Relaxed point defects in Ti2CN (P4/mmm)

Each is one defect in a periodic cell, named by the atoms that it adds and removes. Nearby atoms may have rearranged, and its site needn't be the most stable one. Unless it was free, the lattice is the bulk crystal's, which may come from another functional.

Pt in place of one Ti atom (C18N18PtTi35), relaxed in r2SCAN:
72
Lattice="-3.0246 -3.0246 8.5501 6.0492 -6.0492 4.2751 3.0246 9.0738 0" pbc="T T T"
N 1.512 4.527 0.006
Ti 1.511 -1.502 2.138
C -0.02 -0.017 2.134
C 3.042 -0.017 2.14
Pt 1.512 1.512 2.138
Ti 4.537 1.511 2.138
C 3.044 3.041 2.141
Ti 1.513 4.527 2.137
Ti 4.548 4.543 2.123
C 3.025 6.049 2.138
C 6.04 6.042 2.138
Ti 6.036 -3.012 4.248
N 4.545 -4.538 4.276
Ti 3.024 -3.022 4.277
N -1.511 -1.511 4.274
N 1.513 -1.502 4.269
N 4.537 -1.512 4.275
Ti 0.003 0.004 4.297
Ti 3.038 -0.013 4.302
Ti 6.049 -0.003 4.273
N 1.513 1.512 4.282
N 4.529 1.513 4.274
N 7.562 1.515 4.278
Ti 3.03 3.033 4.303
Ti 6.049 3.025 4.275
N 1.513 4.526 4.27
N 4.537 4.534 4.272
Ti 3.038 6.039 4.27
Ti -1.515 -1.515 6.345
Ti 1.513 -4.537 6.418
Ti 4.537 -4.535 6.412
C -0.001 -3.023 6.409
C 3.025 -3.027 6.409
C 6.032 -3.007 6.41
Ti 1.503 -1.51 6.412
Ti 4.531 -1.505 6.426
C 0 0 6.413
C 3.032 -0.007 6.415
C 6.059 0.007 6.412
Ti 4.529 1.518 6.419
Ti 7.551 1.506 6.427
C 0.001 3.023 6.416
C 3.025 3.023 6.415
C 6.049 3.027 6.411
Ti 1.512 4.537 6.413
Ti 1.515 1.515 6.48
Ti 3.018 -6.036 8.543
N 4.547 -4.536 8.544
Ti 0.014 -3.036 8.522
N -1.513 -1.512 8.543
N 4.538 -1.516 8.55
Ti -0.003 -0.004 8.528
Ti 6.046 -0.01 8.549
N 1.511 -4.534 8.55
Ti 3.025 -3.025 8.55
Ti 6.036 -3.014 8.578
N 1.502 -1.514 8.556
Ti 3.032 -0.013 8.557
N 1.511 1.511 8.551
N 4.537 1.512 8.55
Ti -0.013 3.035 8.556
Ti 3.027 3.035 8.551
N 1.511 4.548 8.555
C 3.017 -6.043 10.685
Ti 1.518 -4.544 10.674
Ti 4.546 -4.539 10.689
C 3.024 -3.022 10.691
Ti 4.536 -1.512 10.682
C 3.025 -0.002 10.689
C 6.049 0.002 10.686
Ti 4.545 1.507 10.681
Ti 6.044 -0.008 12.797

Pt in place of one C atom (C17N18PtTi36), relaxed in r2SCAN:
72
Lattice="-3.0246 -3.0246 8.5501 6.0492 -6.0492 4.2751 3.0246 9.0738 0" pbc="T T T"
N 1.512 4.54 0.003
Ti 1.68 -1.674 2.135
Pt 0 0 2.138
C 3.037 -0.001 2.137
Ti 1.676 1.673 2.14
C 3.067 3.059 2.149
Ti 1.512 4.537 2.138
Ti 4.545 4.512 2.137
C 3.031 6.044 2.136
N 4.529 -4.532 4.26
Ti 3.025 -3.025 4.275
Ti 6.046 -3.047 4.293
N 1.52 -1.517 4.29
N 4.535 -1.513 4.272
Ti 3.005 0.003 4.261
Ti 6.04 -0.023 4.253
N 1.527 1.526 4.291
N 4.537 1.512 4.275
N 7.546 1.498 4.259
Ti -0.004 3 4.258
Ti 3.034 3.047 4.297
Ti 6.069 3.022 4.29
N 1.512 4.533 4.272
N 4.539 4.537 4.278
Ti 3.028 6.072 4.257
Ti -0.002 0.002 4.505
Ti 4.369 -4.375 6.415
C -0.001 -3.027 6.414
C 2.977 -2.995 6.417
C 6.043 -3.019 6.414
Ti -1.512 -1.512 6.413
Ti 1.513 -1.515 6.441
Ti 4.529 -1.488 6.413
C 3.019 0.002 6.42
C 6.007 -0.034 6.401
Ti 7.398 1.352 6.41
Ti 1.519 1.529 6.436
Ti 4.503 1.516 6.407
C 0 3.025 6.413
C 3.025 3.028 6.409
C 6.036 3.026 6.413
Ti 1.524 4.525 6.382
Ti 4.496 4.536 6.407
C -0.005 0.01 6.467
Ti 3.043 -6.042 8.531
N -1.498 -1.501 8.543
N 4.524 -1.51 8.546
Ti 0.015 0.018 8.543
N 4.532 1.503 8.54
Ti 3.042 3.012 8.528
N 1.527 4.522 8.533
N 1.512 -4.537 8.55
N 4.522 -4.522 8.567
Ti -0.018 -3.031 8.569
Ti 3.008 -3.012 8.573
N 1.517 -1.503 8.56
Ti 3.025 0 8.55
Ti 6.034 -0.018 8.557
N 1.525 1.51 8.554
N 7.548 1.501 8.557
Ti 0.004 3.05 8.567
C 6.054 -0.01 10.634
C 3.025 -6.046 10.686
Ti 1.553 -4.536 10.693
Ti 4.525 -4.525 10.718
C 3.025 -3.028 10.691
Ti 1.546 -1.516 10.693
Ti 4.53 -1.529 10.665
C 3.03 -0.002 10.68
Ti 4.536 1.515 10.659
C 3.072 2.995 10.683
Ti 6.051 -0.002 12.595

Pt in place of one N atom (C18N17PtTi36), relaxed in r2SCAN:
72
Lattice="-3.0246 -3.0246 8.5501 6.0492 -6.0492 4.2751 3.0246 9.0738 0" pbc="T T T"
C 3.025 -3.024 2.138
Ti 1.511 -1.497 2.126
C -0.007 -0.006 2.143
Ti 4.525 1.516 2.133
Ti 1.511 4.524 2.134
C 3.027 6.048 2.137
C 3.029 -0.001 2.151
C 3.034 3.034 2.152
Ti 4.549 4.553 2.168
Ti 1.514 1.517 2.392
N 4.505 -4.539 4.275
Ti 2.982 -3.031 4.27
Ti 5.862 -2.855 4.275
N 1.507 -1.508 4.277
N 4.489 -1.472 4.281
N 7.556 -1.487 4.277
Ti 0 0 4.275
Ti 3.048 -0.03 4.291
Ti 6.058 0.032 4.276
N 1.512 1.522 4.334
N 4.528 1.516 4.284
N 7.512 1.473 4.267
Ti 8.898 2.844 4.272
Ti 6.016 3.036 4.273
Ti 3.045 3.059 4.29
N 1.512 4.537 4.275
N 4.538 4.534 4.275
Ti 3.061 6.025 4.259
Ti -1.514 -1.517 6.158
Ti 4.548 -4.536 6.4
C 0.009 -3.031 6.399
C 3.025 -3.025 6.413
C 6.04 -3.018 6.426
Ti 1.501 -1.513 6.425
Ti 4.524 -1.502 6.44
C 0.007 0.006 6.407
C 3.027 0.003 6.418
C 6.043 -0.001 6.411
Ti 1.527 1.525 6.382
Ti 4.537 1.512 6.413
Ti 7.547 1.499 6.443
C -0.002 3.026 6.413
C 3.031 3.026 6.414
C 6.047 3.022 6.407
Ti 1.514 4.55 6.416
Ti 4.55 4.527 6.385
Ti 3.001 -6.019 8.534
N 1.56 -4.577 8.545
N 4.542 -4.542 8.549
Ti 6.029 -0.035 8.536
N 4.546 1.509 8.541
N 7.562 1.503 8.491
Ti 3.015 2.993 8.549
N 1.518 4.511 8.548
Ti 0.187 -3.194 8.55
Ti 3.067 -3.018 8.555
Ti 6.013 -3.001 8.566
Pt -1.512 -1.512 8.55
N 1.545 -1.51 8.55
N 4.536 -1.509 8.55
Ti 3.057 -0.011 8.553
Ti 0.176 0.18 8.553
N 1.562 1.551 8.558
Ti 0 3.025 8.55
C 3.02 -6.048 10.675
Ti 4.538 -4.552 10.699
Ti 1.512 -4.537 10.688
C 3.024 -3.025 10.687
Ti 4.525 -1.529 10.657
C 3.025 0 10.688
C 6.04 -0.009 10.673
Ti 4.549 1.509 10.692
